Relaxed structures: P63/mmc WSe2(0001) on Fm-3m Ar(111)

4 cells of WSe2(0001) on 3 of Ar(111), with [2-1-10] along [1-21]; the film is strained by −3.9% and −3.9% in the plane and +2.6% along its normal. The learned potential PET-MAD placed the film on the substrate, for up to three pairs of terminations. DFT then relaxed up to 6 Å on each side of the interface, with the rest of the substrate held and the rest of the film rigid, and the same atoms of each slab alone.

The interface (21 Ar, 32 Se and 16 W atoms), relaxed in r2SCAN+rVV10:
69
Lattice="0 6.3399 0 -5.4905 -3.1699 0 0 0 60.48" pbc="T T F"
Ar -3.694 -0.013 7.292
Ar -0.034 -0.013 7.292
Ar -1.864 3.157 7.292
Ar -3.703 -2.132 10.381
Ar -1.873 1.038 10.381
Ar -0.043 4.208 10.381
Ar -1.83 -1.057 13.52
Ar -3.66 2.113 13.52
Ar 0 2.113 13.52
Ar -3.66 0 16.509
Ar 0 0 16.509
Ar -1.83 3.17 16.509
Ar -3.66 -2.113 19.498
Ar -1.83 1.057 19.498
Ar 0 4.227 19.498
Ar -1.822 3.422 22.631
Ar -5.476 -2.91 22.662
Ar -3.651 0.253 22.656
Ar -3.567 -1.797 25.754
Ar -5.436 1.378 25.755
Ar -1.756 1.404 25.756
Se -1.758 3.475 29.449
Se -4.505 -1.28 29.453
Se -1.758 0.303 29.452
Se -4.502 1.89 29.453
W -3.588 0.305 31.166
W -0.844 1.89 31.165
W -3.587 3.475 31.165
W -0.843 5.058 31.165
Se -4.504 -1.28 32.881
Se -1.758 0.304 32.881
Se -4.503 1.89 32.881
Se -1.758 3.475 32.882
Se -3.592 0.304 36.198
Se -0.847 1.889 36.198
Se -3.592 3.474 36.198
Se -0.847 5.059 36.198
W -4.506 -1.281 37.914
W -1.761 0.304 37.914
W -4.506 1.889 37.914
W -1.761 3.474 37.914
Se -3.591 0.305 39.629
Se -0.846 1.89 39.629
Se -3.591 3.475 39.629
Se -0.846 5.06 39.629
Se -4.506 -1.285 42.917
Se -1.761 0.3 42.917
Se -4.506 1.885 42.917
Se -1.761 3.47 42.917
W -3.593 0.3 44.631
W -0.847 1.885 44.631
W -3.593 3.47 44.631
W -0.847 5.055 44.631
Se -4.506 -1.285 46.346
Se -1.761 0.3 46.346
Se -4.506 1.885 46.346
Se -1.761 3.47 46.346
Se -3.581 0.303 49.697
Se -0.836 1.888 49.697
Se -3.581 3.473 49.697
Se -0.836 5.058 49.697
W -4.495 -1.281 51.41
W -1.749 0.304 51.41
W -4.495 1.889 51.41
W -1.749 3.474 51.41
Se -3.577 0.304 53.129
Se -0.832 1.889 53.129
Se -3.577 3.473 53.129
Se -0.832 5.058 53.129

The strained slab of P63/mmc WSe2(0001) alone (32 Se and 16 W atoms), relaxed in r2SCAN+rVV10:
48
Lattice="0 6.3399 0 -5.4905 -3.1699 0 0 0 38.4" pbc="T T F"
Se -4.502 -1.286 7.366
Se -1.757 0.298 7.367
Se -4.502 1.883 7.367
Se -1.756 3.469 7.367
W -3.587 0.298 9.08
W -0.841 1.883 9.08
W -3.587 3.468 9.079
W -0.841 5.053 9.08
Se -4.502 -1.287 10.794
Se -1.756 0.299 10.794
Se -4.501 1.884 10.795
Se -1.757 3.468 10.794
Se -3.592 0.301 14.126
Se -0.847 1.886 14.126
Se -3.592 3.471 14.126
Se -0.847 5.056 14.126
W -4.507 -1.284 15.841
W -1.761 0.301 15.841
W -4.507 1.886 15.841
W -1.761 3.471 15.841
Se -3.592 0.302 17.556
Se -0.846 1.887 17.556
Se -3.592 3.472 17.556
Se -0.846 5.057 17.556
Se -4.507 -1.288 20.844
Se -1.762 0.297 20.844
Se -4.507 1.882 20.844
Se -1.762 3.467 20.844
W -3.593 0.297 22.558
W -0.848 1.882 22.558
W -3.593 3.467 22.558
W -0.848 5.052 22.558
Se -4.506 -1.288 24.273
Se -1.761 0.297 24.273
Se -4.506 1.882 24.273
Se -1.761 3.467 24.273
Se -3.581 0.3 27.624
Se -0.836 1.885 27.624
Se -3.581 3.47 27.624
Se -0.836 5.055 27.624
W -4.495 -1.284 29.337
W -1.75 0.301 29.337
W -4.495 1.886 29.337
W -1.75 3.471 29.337
Se -3.577 0.3 31.056
Se -0.832 1.885 31.056
Se -3.577 3.47 31.056
Se -0.832 5.055 31.056
